Relaxed point defects in Ti5Si2Sb (I4/mcm)

Each is one defect in a periodic cell, named by the atoms that it adds and removes. Nearby atoms may have rearranged, and its site needn't be the most stable one. Unless it was free, the lattice is the bulk crystal's, which may come from another functional.

One Ti vacancy (Sb8Si16Ti39, net moment 2.1 μB), relaxed in r2SCAN:
63
Lattice="-6.6071 -6.6071 0 6.6071 -6.6071 0 0 0 12.0607" pbc="T T T"
Ti -0.002 -13.21 -0.001
Si 0.878 -10.762 0.033
Ti -3.299 -9.913 -0.001
Si -0.851 -9.033 0.033
Ti 0.003 -6.601 0.026
Si 0.864 -4.173 0.001
Ti -3.298 -3.3 0.026
Si -0.869 -2.439 0.001
Si 2.426 -7.484 0.054
Ti -1.117 -11.028 1.68
Ti -2.269 -7.659 1.712
Ti 4.433 -7.673 1.714
Ti -4.355 -5.573 1.712
Ti 2.238 -5.478 1.714
Ti -1.089 -4.393 1.728
Ti 1.081 -2.223 1.715
Sb -3.296 -9.891 3.024
Sb 3.252 -9.912 2.979
Sb -0.001 -6.658 2.979
Sb -6.588 -6.599 3.024
Ti -4.379 -7.682 4.329
Ti 2.238 -7.673 4.299
Ti -2.222 -5.526 4.314
Ti 4.382 -5.529 4.294
Ti 1.07 -4.39 4.293
Ti -1.087 -2.234 4.293
Ti 1.105 -11.05 4.385
Ti -1.14 -8.805 4.385
Si -0.874 -10.785 6.033
Ti -3.302 -9.91 6.036
Ti 3.297 -9.909 6.009
Si 0.865 -9.046 6.012
Si 4.177 -7.474 6.016
Ti -6.607 -6.606 6.036
Ti 0.002 -6.614 6.009
Si 2.437 -5.734 6.016
Si -0.869 -4.173 6.022
Si 0.865 -2.438 6.02
Si -2.447 -7.463 6.06
Si -4.16 -5.751 6.06
Ti 1.082 -10.986 7.743
Ti -1.076 -8.829 7.743
Ti -4.397 -7.7 7.747
Ti 2.22 -7.691 7.723
Ti 4.379 -5.532 7.741
Ti 1.083 -4.385 7.732
Ti -1.082 -2.221 7.732
Ti -2.211 -5.514 7.751
Sb 3.306 -9.903 9.038
Sb 0.008 -6.605 9.038
Sb 6.604 -6.606 9.05
Sb 3.305 -3.307 9.05
Ti -1.075 -4.379 10.329
Ti 1.077 -2.227 10.349
Ti -1.062 -10.973 10.355
Ti 1.09 -8.821 10.36
Ti -2.202 -7.694 10.359
Ti 4.382 -7.694 10.359
Ti -4.39 -5.506 10.359
Ti 2.216 -5.528 10.359
Si -4.173 -7.476 12.042
Si -2.427 -5.731 12.042
Si 4.167 -5.744 12.037

One interstitial N atom (NSb8Si16Ti40), relaxed in r2SCAN with the lattice free:
65
Lattice="6.6199 6.6199 0 6.6199 -6.6199 0 -6.6199 0 -12.0639" pbc="T T T"
Si -4.179 -0.875 -12.05
Si -2.434 0.87 -12.05
Ti 3.308 -3.31 -12.037
Ti 0.006 -0.007 -12.037
Ti 6.621 0.003 -12.037
Si 0.878 2.433 -12.038
Ti 3.319 3.305 -12.037
Si -0.871 4.182 -12.038
Ti -2.218 -1.091 -10.356
Ti -4.395 1.086 -10.356
Ti -1.032 -4.348 -10.341
Ti 1.039 -2.277 -10.341
Ti 4.37 -1.059 -10.299
Ti 2.257 1.054 -10.299
Ti -1.081 2.223 -10.335
Ti 1.088 4.392 -10.335
Sb 3.314 -3.356 -9.026
Sb -0.04 -0.002 -9.026
N 3.314 -0.002 -9.026
Sb 6.667 -0.002 -9.026
Sb 3.314 3.351 -9.026
Ti 2.257 -1.059 -7.753
Ti 4.37 1.054 -7.753
Ti 1.088 -4.397 -7.718
Ti 5.588 -2.277 -7.711
Ti -1.081 -2.228 -7.718
Ti -2.218 1.086 -7.696
Ti 1.039 2.272 -7.711
Ti 2.225 5.529 -7.696
Si 5.749 -4.187 -5.978
Ti 3.319 -3.31 -6.016
Si 0.878 -2.438 -6.015
Si 7.498 -2.438 -5.978
Si 4.196 -0.885 -5.982
Ti 0.006 0.003 -6.016
Ti 6.621 -0.007 -6.016
Si 2.431 0.88 -5.982
Si 9.061 0.87 -6.002
Si 5.749 2.433 -6.015
Ti 3.308 3.305 -6.016
Si 4.186 5.745 -6.002
Ti 4.391 -5.545 -4.279
Ti 5.541 -2.23 -4.274
Ti 2.23 -1.086 -4.287
Ti 8.856 -1.08 -4.279
Ti 4.397 1.081 -4.287
Ti 1.086 2.225 -4.274
Ti 7.704 2.227 -4.3
Ti 5.543 4.388 -4.3
Sb 3.303 -3.312 -2.994
Sb 0.004 -0.013 -2.994
Sb 6.624 0.008 -2.994
Sb 3.324 3.308 -2.994
Ti 5.541 -4.395 -1.715
Ti 7.706 -2.23 -1.715
Ti 4.391 -1.08 -1.71
Ti 11.017 -1.086 -1.701
Ti 2.236 1.075 -1.71
Ti 8.85 1.081 -1.701
Ti 5.543 2.227 -1.688
Ti 7.704 4.388 -1.688
Si 7.498 -4.187 -0.01
Si 5.749 -2.438 -0.01
Si 9.051 -0.885 -0.006
Si 10.816 0.88 -0.006

One interstitial O atom (OSb8Si16Ti40), relaxed in r2SCAN with the lattice free:
65
Lattice="6.6184 6.6184 0 6.6184 -6.6184 0 -6.6184 0 -12.0613" pbc="T T T"
Ti 0.024 -0.031 -12.059
Ti -3.29 3.283 -12.059
Ti 3.332 3.276 -12.059
Ti 0.018 6.591 -12.059
Ti -1.015 -4.374 -10.362
Ti 1.056 -2.303 -10.362
Ti -2.198 -1.119 -10.377
Ti -4.378 1.06 -10.377
Ti -1.059 2.2 -10.358
Ti 1.101 4.36 -10.358
Ti 4.397 -1.097 -10.342
Ti 2.263 1.038 -10.342
Sb 3.33 -3.376 -9.049
Sb -0.017 -0.029 -9.049
O 3.33 -0.029 -9.049
Sb 6.677 -0.029 -9.049
Sb 3.33 3.317 -9.049
Ti 2.263 -1.097 -7.756
Ti 4.397 1.038 -7.756
Ti 1.101 -4.419 -7.74
Ti -1.059 -2.259 -7.74
Ti 5.604 -2.303 -7.737
Ti -2.198 1.06 -7.722
Ti 1.056 2.244 -7.737
Ti 2.24 5.499 -7.722
Ti 3.332 -3.335 -6.04
Si 0.891 -2.469 -6.028
Si 4.212 -0.912 -6.01
Ti 0.024 -0.028 -6.04
Ti 6.636 -0.031 -6.04
Si 9.076 0.843 -6.028
Si 2.448 0.853 -6.01
Si -0.853 2.406 -6.003
Si 5.769 2.41 -6.028
Ti 3.328 3.276 -6.04
Si 0.895 4.154 -6.003
Si 4.202 5.717 -6.028
Ti 4.408 -5.57 -4.306
Ti 5.556 -2.255 -4.302
Ti 2.246 -1.113 -4.315
Ti 8.87 -1.107 -4.306
Ti 4.414 1.054 -4.315
Ti 1.104 2.197 -4.302
Ti 7.723 2.196 -4.319
Ti 5.555 4.364 -4.319
Sb 3.323 -3.339 -3.019
Sb 0.021 -0.037 -3.019
Sb 6.639 -0.022 -3.019
Sb 3.338 3.28 -3.019
Ti 5.556 -4.422 -1.735
Ti 7.722 -2.255 -1.735
Ti 4.408 -1.107 -1.731
Ti 11.032 -1.113 -1.723
Ti 2.252 1.049 -1.731
Ti 8.865 1.054 -1.723
Ti 5.555 2.196 -1.718
Ti 7.723 4.364 -1.718
Si 7.513 -4.212 -0.035
Si 5.765 -2.465 -0.035
Si 2.458 -0.902 -0.009
Si 9.066 -0.912 -0.027
Si 4.202 0.843 -0.009
Si 10.831 0.853 -0.027
Si 7.509 2.41 -0.009
Si 5.769 4.15 -0.009

One interstitial F atom (FSb8Si16Ti40), relaxed in r2SCAN with the lattice free:
65
Lattice="6.6147 6.6147 0 6.6147 -6.6147 0 -6.6147 0 -12.0908" pbc="T T T"
Ti 4.424 -1.143 -10.479
Ti 2.17 1.11 -10.479
Ti -1.049 -4.362 -10.411
Ti 1.027 -2.286 -10.411
Ti -2.229 -1.105 -10.416
Ti -4.407 1.072 -10.416
Ti -1.079 2.222 -10.417
Ti 1.058 4.36 -10.417
Sb 3.297 -3.339 -9.096
Sb -0.025 -0.017 -9.096
F 3.297 -0.017 -9.096
Sb 6.619 -0.017 -9.096
Sb 3.297 3.306 -9.096
Ti 1.058 -4.393 -7.776
Ti -1.079 -2.255 -7.776
Ti 5.566 -2.286 -7.782
Ti -2.229 1.072 -7.777
Ti 1.027 2.253 -7.782
Ti 2.208 5.51 -7.777
Ti 2.17 -1.143 -7.714
Ti 4.424 1.11 -7.714
Ti 3.293 -3.32 -6.075
Si 4.175 -0.895 -6.056
Ti -0.007 -0.021 -6.075
Ti 6.6 -0.013 -6.075
Si 2.419 0.861 -6.056
Si 9.04 0.855 -6.075
Ti 3.301 3.287 -6.075
Si 4.168 5.727 -6.075
Si 0.845 -2.468 -6.021
Si -0.885 2.416 -6.049
Si 5.749 2.435 -6.021
Si 0.864 4.165 -6.049
Ti 4.373 -5.555 -4.349
Ti 5.522 -2.241 -4.349
Ti 2.215 -1.099 -4.346
Ti 8.836 -1.093 -4.349
Ti 4.379 1.065 -4.346
Ti 1.072 2.208 -4.349
Ti 7.704 2.191 -4.338
Ti 5.504 4.391 -4.338
Sb 3.302 -3.324 -3.051
Sb -0.011 -0.012 -3.051
Sb 6.604 -0.021 -3.051
Sb 3.292 3.291 -3.051
Ti 5.522 -4.406 -1.753
Ti 7.687 -2.241 -1.753
Ti 4.373 -1.093 -1.753
Ti 10.994 -1.099 -1.756
Ti 2.221 1.059 -1.753
Ti 8.829 1.065 -1.756
Ti 5.504 2.191 -1.765
Ti 7.704 4.391 -1.765
Si 7.479 -4.198 -0.053
Si 5.73 -2.449 -0.053
Si 7.46 2.435 -0.081
Si 5.749 4.146 -0.081
Si 2.425 -0.888 -0.028
Si 9.034 -0.895 -0.046
Ti 6.608 -0.013 -0.027
Si 4.168 0.855 -0.028
Si 10.789 0.861 -0.046
Ti 3.301 3.295 -0.027
Ti 9.907 3.287 -0.027
Ti 6.6 6.594 -0.027

One interstitial Cl atom (ClSb8Si16Ti40), relaxed in r2SCAN with the lattice free:
65
Lattice="6.6309 6.6309 0 6.6309 -6.6309 0 -6.6309 0 -12.1679" pbc="T T T"
Ti 4.542 -1.262 -10.662
Ti 2.095 1.185 -10.662
Ti -1.031 -4.388 -10.48
Ti 1.036 -2.321 -10.48
Ti -2.229 -1.123 -10.494
Ti -4.397 1.045 -10.494
Ti -1.053 2.221 -10.519
Ti 1.058 4.332 -10.519
Sb 3.318 -3.402 -9.154
Sb -0.045 -0.039 -9.154
Cl 3.318 -0.039 -9.154
Sb 6.682 -0.039 -9.154
Sb 3.318 3.325 -9.154
Ti 1.058 -4.41 -7.79
Ti -1.053 -2.299 -7.79
Ti 5.6 -2.321 -7.829
Ti -2.229 1.045 -7.815
Ti 1.036 2.243 -7.829
Ti 2.234 5.508 -7.815
Ti 2.095 -1.262 -7.647
Ti 4.542 1.185 -7.647
Ti 3.314 -3.353 -6.099
Si 4.203 -0.923 -6.071
Ti 0.004 -0.043 -6.099
Ti 6.633 -0.035 -6.099
Si 2.434 0.846 -6.071
Si 9.076 0.834 -6.104
Si -0.875 2.399 -6.092
Ti 3.322 3.276 -6.099
Si 0.881 4.155 -6.092
Si 4.191 5.719 -6.104
Si 0.84 -2.517 -5.967
Si 5.797 2.44 -5.967
Ti 4.399 -5.589 -4.381
Ti 5.557 -2.278 -4.374
Ti 2.242 -1.115 -4.356
Ti 8.868 -1.12 -4.381
Ti 4.394 1.037 -4.356
Ti 1.079 2.2 -4.374
Ti 7.76 2.151 -4.334
Ti 5.508 4.403 -4.334
Sb 3.338 -3.354 -3.071
Sb 6.634 -0.059 -3.071
Sb 0.003 -0.019 -3.07
Sb 3.298 3.277 -3.07
Ti 5.557 -4.431 -1.767
Ti 7.71 -2.278 -1.767
Ti 4.399 -1.12 -1.76
Ti 11.025 -1.115 -1.785
Ti 2.237 1.042 -1.76
Ti 8.873 1.037 -1.785
Ti 5.508 2.151 -1.807
Ti 7.76 4.403 -1.807
Si 7.471 2.44 -0.174
Si 5.797 4.114 -0.174
Si 9.064 -0.923 -0.07
Si 10.834 0.846 -0.07
Si 7.512 -4.232 -0.049
Si 5.756 -2.476 -0.049
Si 2.445 -0.912 -0.037
Ti 6.635 -0.035 -0.042
Si 4.191 0.834 -0.037
Ti 3.322 3.278 -0.042
Ti 9.945 3.276 -0.042
Ti 6.633 6.588 -0.042

One interstitial H atom (HSb8Si16Ti40), relaxed in r2SCAN with the lattice free:
65
Lattice="6.6067 6.6067 0 6.6067 -6.6067 0 -6.6067 0 -12.0645" pbc="T T T"
Si -4.161 -0.881 -12.059
Ti 0.013 -0.011 -12.058
Si -2.423 0.857 -12.059
Ti -3.291 3.293 -12.058
Ti 3.314 3.29 -12.058
Ti 0.01 6.594 -12.058
Ti -1.059 -4.386 -10.36
Ti 1.082 -2.245 -10.36
Ti -2.204 -1.1 -10.355
Ti 4.392 -1.09 -10.35
Ti -4.38 1.075 -10.355
Ti 2.237 1.065 -10.35
Ti -1.07 2.21 -10.351
Ti 1.093 4.373 -10.351
Sb 3.315 -3.315 -9.045
Sb 0.012 -0.012 -9.045
H 3.315 -0.012 -9.045
Sb 6.617 -0.012 -9.045
Sb 3.315 3.29 -9.045
Ti 1.093 -4.397 -7.738
Ti -1.07 -2.234 -7.738
Ti 5.547 -2.245 -7.729
Ti 2.237 -1.09 -7.739
Ti -2.204 1.075 -7.734
Ti 4.392 1.065 -7.739
Ti 1.082 2.22 -7.729
Ti 2.227 5.507 -7.734
Ti 3.314 -3.314 -6.031
Si 0.879 -2.448 -6.025
Si 4.184 -0.881 -6.025
Ti 0.013 -0.013 -6.031
Ti 6.617 -0.011 -6.031
Si 2.446 0.857 -6.025
Si 9.053 0.857 -6.03
Si -0.858 2.422 -6.019
Si 5.751 2.424 -6.025
Ti 3.316 3.29 -6.031
Si 0.881 4.16 -6.019
Si 4.184 5.726 -6.03
Ti 4.395 -5.539 -4.315
Ti 5.533 -2.231 -4.316
Ti 2.231 -1.096 -4.319
Ti 8.842 -1.092 -4.315
Ti 4.399 1.072 -4.319
Ti 1.096 2.206 -4.316
Ti 7.704 2.206 -4.32
Ti 5.533 4.377 -4.32
Sb 3.313 -3.316 -3.012
Sb 0.011 -0.014 -3.012
Sb 6.618 -0.01 -3.012
Sb 3.317 3.291 -3.012
Ti 5.533 -4.4 -1.709
Ti 7.703 -2.231 -1.709
Ti 4.395 -1.092 -1.71
Ti 11.005 -1.096 -1.705
Ti 2.235 1.068 -1.71
Ti 8.838 1.072 -1.705
Ti 5.533 2.206 -1.705
Ti 7.704 4.377 -1.705
Si 7.487 -4.185 -0.006
Si 5.749 -2.446 -0.006
Si 9.052 -0.881 0.001
Si 10.791 0.857 0.001
Si 7.485 2.424 0.001
Si 5.751 4.158 0.001

One interstitial C atom (CSb8Si16Ti40), relaxed in r2SCAN with the lattice free:
65
Lattice="6.6175 6.6175 0 6.6175 -6.6175 0 -6.6175 0 -12.0841" pbc="T T T"
Ti -1.041 -4.374 -10.384
Ti 1.047 -2.285 -10.384
Ti -2.221 -1.105 -10.393
Ti 4.388 -1.096 -10.373
Ti -4.391 1.064 -10.393
Ti 2.236 1.055 -10.373
Ti -1.08 2.205 -10.38
Ti 1.087 4.372 -10.38
Sb 3.312 -3.372 -9.066
Sb -0.04 -0.021 -9.066
C 3.312 -0.021 -9.066
Sb 6.664 -0.021 -9.066
Sb 3.312 3.331 -9.066
Ti 1.087 -4.413 -7.753
Ti -1.08 -2.246 -7.753
Ti 2.236 -1.096 -7.759
Ti 4.388 1.055 -7.759
Ti 5.577 -2.285 -7.749
Ti -2.221 1.064 -7.739
Ti 1.047 2.244 -7.749
Ti 2.227 5.512 -7.739
Ti 3.318 -3.326 -6.048
Si 0.875 -2.458 -6.039
Si 4.192 -0.901 -6.012
Ti 0.006 -0.015 -6.048
Ti 6.618 -0.027 -6.048
Si 2.431 0.86 -6.012
Si 9.058 0.851 -6.039
Si -0.87 2.415 -6.022
Si 5.749 2.417 -6.039
Ti 3.306 3.285 -6.048
Si 0.877 4.162 -6.022
Si 4.184 5.725 -6.039
Ti 4.39 -5.56 -4.315
Ti 5.542 -2.25 -4.306
Ti 2.23 -1.103 -4.316
Ti 8.851 -1.099 -4.315
Ti 4.394 1.061 -4.316
Ti 1.082 2.209 -4.306
Ti 7.704 2.205 -4.332
Ti 5.538 4.371 -4.332
Sb 3.303 -3.329 -3.024
Sb 0.003 -0.029 -3.024
Sb 6.621 -0.012 -3.024
Sb 3.321 3.288 -3.024
Ti 5.542 -4.408 -1.742
Ti 7.7 -2.25 -1.742
Ti 4.39 -1.099 -1.733
Ti 11.012 -1.103 -1.733
Ti 2.234 1.058 -1.733
Ti 8.847 1.061 -1.733
Ti 5.538 2.205 -1.717
Ti 7.704 4.371 -1.717
Si 7.494 -4.203 -0.027
Si 5.747 -2.456 -0.027
Si 2.44 -0.893 -0.01
Si 9.049 -0.901 -0.037
Ti 6.624 -0.027 -0.001
Si 4.184 0.851 -0.01
Si 10.81 0.86 -0.037
Si 7.492 2.417 -0.009
Ti 3.306 3.291 -0.001
Ti 9.936 3.285 -0.001
Si 5.749 4.16 -0.009
Ti 6.618 6.603 -0.001

One interstitial Al atom (AlSb8Si16Ti40, net moment 0.2 μB), relaxed in r2SCAN with the lattice free:
65
Lattice="6.6332 6.6332 0 6.6292 -6.6292 0.0694 -0.0634 -6.5697 -12.143" pbc="T T T"
Ti 6.538 -13.17 -12.072
Si 7.423 -10.74 -12.064
Ti 9.852 -9.856 -12.072
Si 5.681 -8.998 -12.052
Ti 8.523 -5.207 -10.735
Ti 5.507 -4.337 -10.47
Ti 7.653 -2.191 -10.47
Ti 5.484 -11.005 -10.356
Ti 7.687 -8.802 -10.356
Ti 11.016 -7.701 -10.436
Ti 4.299 -7.617 -10.391
Ti 2.156 -5.474 -10.418
Sb 6.555 -6.598 -9.075
Sb 3.29 -3.306 -9.093
Sb 9.913 -3.24 -9.075
Sb 6.621 0.025 -9.093
Al 9.566 -6.25 -8.904
Ti 4.369 -5.522 -7.756
Ti 7.7 -4.384 -7.765
Ti 5.53 -2.215 -7.755
Ti 8.837 -1.054 -7.756
Ti 5.558 -8.876 -7.668
Ti 1.046 -4.364 -7.697
Ti 8.675 -7.976 -7.484
Ti 11.291 -5.36 -7.484
Ti 6.61 -6.619 -6.006
Si 9.074 -5.759 -6.042
Si 5.738 -4.171 -6.046
Ti 3.294 -3.306 -6.007
Ti 9.934 -3.294 -6.006
Si 7.487 -2.423 -6.046
Si 4.182 -0.867 -6.023
Si 10.791 -0.842 -6.026
Ti 6.622 0.022 -6.007
Si 9.058 0.89 -6.026
Si 0.799 -2.466 -5.866
Si 5.782 2.516 -5.866
Ti 4.375 -5.52 -4.314
Ti 7.708 -4.393 -4.344
Ti 5.538 -2.223 -4.319
Ti 8.835 -1.059 -4.314
Ti 2.219 -1.03 -4.324
Ti 4.346 1.097 -4.324
Ti 7.742 2.207 -4.252
Ti 12.078 -2.13 -4.214
Sb 6.597 -6.553 -2.977
Sb 3.313 -3.277 -2.999
Sb 9.868 -3.282 -2.977
Sb 6.593 0.003 -2.999
Ti 5.438 2.254 -1.769
Ti 7.694 4.511 -1.769
Ti 4.398 -1.082 -1.669
Ti 11.006 -1.058 -1.673
Ti 2.201 1.114 -1.72
Ti 8.854 1.094 -1.711
Ti 5.525 -4.354 -1.649
Ti 7.669 -2.209 -1.649
Si 7.389 2.56 -0.208
Si 5.726 4.223 -0.064
Ti 3.281 -3.278 -0.004
Si 2.42 -0.839 0
Si 9.049 -0.843 0.035
Ti 6.593 0.034 -0.004
Si 4.155 0.896 0
Si 10.791 0.899 0.035

One interstitial S atom (SSb8Si16Ti40, net moment 0.2 μB), relaxed in r2SCAN with the lattice free:
65
Lattice="6.6119 6.612 -0.0758 6.6398 -6.6396 -0.0001 -6.5583 0.0816 -12.1458" pbc="T T T"
Si 0.981 -4.099 -12.146
Si -0.756 -2.362 -12.146
Ti 4.622 -1.11 -10.673
Ti 2.233 1.278 -10.673
Ti 1.164 4.46 -10.55
Ti -2.172 -1.028 -10.46
Ti -4.324 1.124 -10.46
Ti -0.963 2.333 -10.512
Ti -0.96 -4.304 -10.437
Ti 1.266 -2.078 -10.447
S 3.077 -0.266 -9.258
Sb 6.718 0.038 -9.182
Sb 3.382 3.375 -9.182
Sb 3.422 -3.379 -9.117
Sb -0.036 0.079 -9.117
Ti 5.651 -2.245 -7.821
Ti -2.216 1.08 -7.775
Ti 4.426 1.083 -7.816
Ti 1.098 2.307 -7.821
Ti 2.231 5.528 -7.839
Ti 1.139 -4.338 -7.75
Ti -0.995 -2.205 -7.749
Ti 2.077 -1.266 -7.527
Ti 3.335 -3.323 -6.06
Si 4.223 -0.889 -6.064
Ti 0.02 -0.009 -6.06
Ti 6.644 -0.02 -6.139
Si 9.086 0.846 -6.136
Si 2.455 0.879 -6.064
Si -0.849 2.447 -6.094
Si 5.761 2.417 -6.104
Ti 3.324 3.301 -6.139
Si 0.899 4.195 -6.085
Si 4.189 5.742 -6.136
Si 0.832 -2.511 -5.891
Ti 4.436 -5.548 -4.36
Ti 5.576 -2.254 -4.369
Ti 8.893 -1.09 -4.387
Ti 4.426 1.082 -4.381
Ti 7.732 2.144 -4.383
Ti 1.089 2.232 -4.369
Ti 5.487 4.388 -4.383
Ti 2.274 -1.07 -4.335
Sb 3.357 -3.321 -3.055
Sb 0.022 0.014 -3.055
Sb 6.64 -0.04 -3.079
Sb 3.304 3.296 -3.079
Ti 7.741 4.398 -1.858
Ti 7.718 -2.265 -1.78
Ti 11.056 -1.101 -1.834
Ti 8.882 1.073 -1.834
Ti 5.521 2.177 -1.819
Ti 5.595 -4.388 -1.74
Ti 4.44 -1.106 -1.734
Ti 2.237 1.096 -1.734
Si 9.103 -0.88 -0.166
Si 7.486 2.457 -0.188
Si 5.801 4.142 -0.188
Si 10.852 0.869 -0.118
Ti 3.353 -3.307 -0.034
Si 2.467 -0.876 -0.046
Ti 0.036 0.009 -0.034
Ti 6.664 -0.004 -0.038
Si 4.204 0.861 -0.032
Ti 3.339 3.32 -0.037

One interstitial He atom (HeSb8Si16Ti40), relaxed in r2SCAN with the lattice free:
65
Lattice="6.6109 6.6109 0 6.611 -6.611 0.0002 -0.0002 -6.6107 -12.0926" pbc="T T T"
Ti 5.469 -4.473 -10.485
Ti 7.779 -2.164 -10.485
Ti 5.537 -11.016 -10.383
Ti 7.711 -8.842 -10.383
Ti 4.391 -7.696 -10.402
Ti 10.995 -7.689 -10.395
Ti 2.245 -5.551 -10.403
Ti 8.864 -5.558 -10.396
Sb 6.624 -6.612 -9.08
Sb 3.33 -3.319 -9.08
He 6.624 -3.319 -9.08
Sb 9.917 -3.319 -9.08
Sb 6.624 -0.025 -9.08
Ti 5.537 -8.842 -7.777
Ti 8.857 -7.697 -7.758
Ti 4.384 -5.558 -7.765
Ti 11.002 -5.551 -7.758
Ti 1.1 -4.405 -7.777
Ti 8.864 -1.079 -7.765
Ti 7.778 -4.473 -7.675
Ti 5.469 -2.164 -7.676
Si 4.191 -7.496 -6.051
Ti 6.628 -6.621 -6.054
Si 2.446 -5.752 -6.051
Si 5.757 -4.185 -6.061
Ti 3.321 -3.314 -6.054
Ti 9.927 -3.323 -6.054
Si 7.49 -2.452 -6.061
Si 0.882 -2.449 -6.062
Ti 6.619 -0.015 -6.054
Si 5.755 2.424 -6.062
Si 9.079 -5.773 -5.997
Si 4.169 -0.863 -5.998
Ti 4.404 -5.538 -4.352
Ti 8.844 -1.099 -4.352
Ti 7.704 -4.399 -4.338
Ti 5.543 -2.238 -4.338
Ti 12.158 -2.242 -4.34
Ti 2.215 -1.116 -4.323
Ti 4.422 1.09 -4.323
Ti 7.7 2.216 -4.341
Sb 6.614 -6.624 -3.034
Sb 3.318 -3.329 -3.034
Sb 9.929 -3.308 -3.034
Sb 6.634 -0.013 -3.034
Ti 5.547 -4.395 -1.727
Ti 7.7 -2.242 -1.727
Ti 4.421 -1.116 -1.745
Ti 11.015 -1.099 -1.715
Ti 2.216 1.09 -1.745
Ti 8.844 1.073 -1.716
Ti 5.543 2.212 -1.73
Ti 7.704 4.373 -1.73
Si 2.468 -0.863 -0.07
Si 4.169 0.837 -0.07
Si 7.493 -4.188 -0.006
Ti 3.316 -3.314 -0.013
Si 5.755 -2.449 -0.005
Si 9.057 -0.885 -0.016
Ti 0.017 -0.015 -0.014
Ti 6.62 -0.01 -0.013
Si 10.802 0.859 -0.016
Si 7.49 2.426 -0.007
Ti 3.321 3.288 -0.014
Si 5.758 4.159 -0.007

One interstitial Co atom (CoSb8Si16Ti40), relaxed in r2SCAN with the lattice free:
65
Lattice="6.6508 6.6508 -0.0157 6.6102 -6.6103 0 -6.6168 -0.0065 -12.0961" pbc="T T T"
Si 2.455 -0.852 -12.09
Si 4.207 0.9 -12.078
Si 0.875 -4.122 -12.002
Si -0.816 -2.432 -12.002
Si -4.2 -0.896 -11.97
Ti 6.647 0.058 -12.031
Si -2.424 0.879 -11.999
Si 0.945 2.477 -12.04
Ti 3.365 3.34 -12.031
Si -0.826 4.249 -12.04
Ti 4.411 -1.046 -10.35
Ti 2.261 1.104 -10.35
Ti -1.036 2.267 -10.362
Ti -1.088 -4.394 -10.33
Ti 1.134 -2.172 -10.337
Ti -2.197 -1.075 -10.344
Ti -4.379 1.107 -10.344
Ti 1.102 4.406 -10.293
Sb 3.344 -3.278 -9.05
Sb 0.029 0.037 -9.05
Sb 6.652 0.054 -9.039
Sb 3.36 3.345 -9.039
Ti 5.574 -2.196 -7.758
Ti 2.249 -1.058 -7.754
Ti 1.11 2.268 -7.758
Ti 1.126 -4.359 -7.748
Ti -1.052 -2.181 -7.748
Ti -2.201 1.103 -7.746
Ti 4.433 1.126 -7.733
Ti 2.26 5.564 -7.739
Si 5.834 2.527 -6.099
Si 2.451 -5.731 -6.037
Si 5.763 -4.153 -6.042
Ti 3.33 -3.283 -6.025
Si 0.908 -2.399 -6.023
Si 7.513 -2.404 -6.031
Si -2.424 -0.855 -6.037
Si 4.211 -0.855 -6.044
Ti 0.023 0.023 -6.025
Ti 6.658 0.043 -6.039
Si 2.452 0.904 -6.044
Ti 3.35 3.351 -6.039
Ti 4.486 1.179 -4.481
Ti 4.402 -5.515 -4.332
Ti 5.568 -2.238 -4.314
Ti 2.282 -1.025 -4.301
Ti 8.881 -1.036 -4.337
Ti 1.068 2.261 -4.314
Ti 7.755 2.264 -4.348
Ti 5.57 4.448 -4.348
Sb 3.31 -3.322 -3.025
Sb -0.015 0.003 -3.025
Sb 6.643 0.021 -3.027
Sb 3.328 3.336 -3.027
Co 4.252 0.945 -2.162
Ti 5.826 2.519 -1.823
Ti 5.545 -4.372 -1.655
Ti 7.696 -2.221 -1.706
Ti 11.043 -1.056 -1.706
Ti 8.861 1.126 -1.706
Ti 7.778 4.471 -1.66
Ti 4.393 -1.263 -1.59
Ti 2.044 1.086 -1.59
Ti 6.626 0.051 -0.033
Ti 3.358 3.319 -0.033
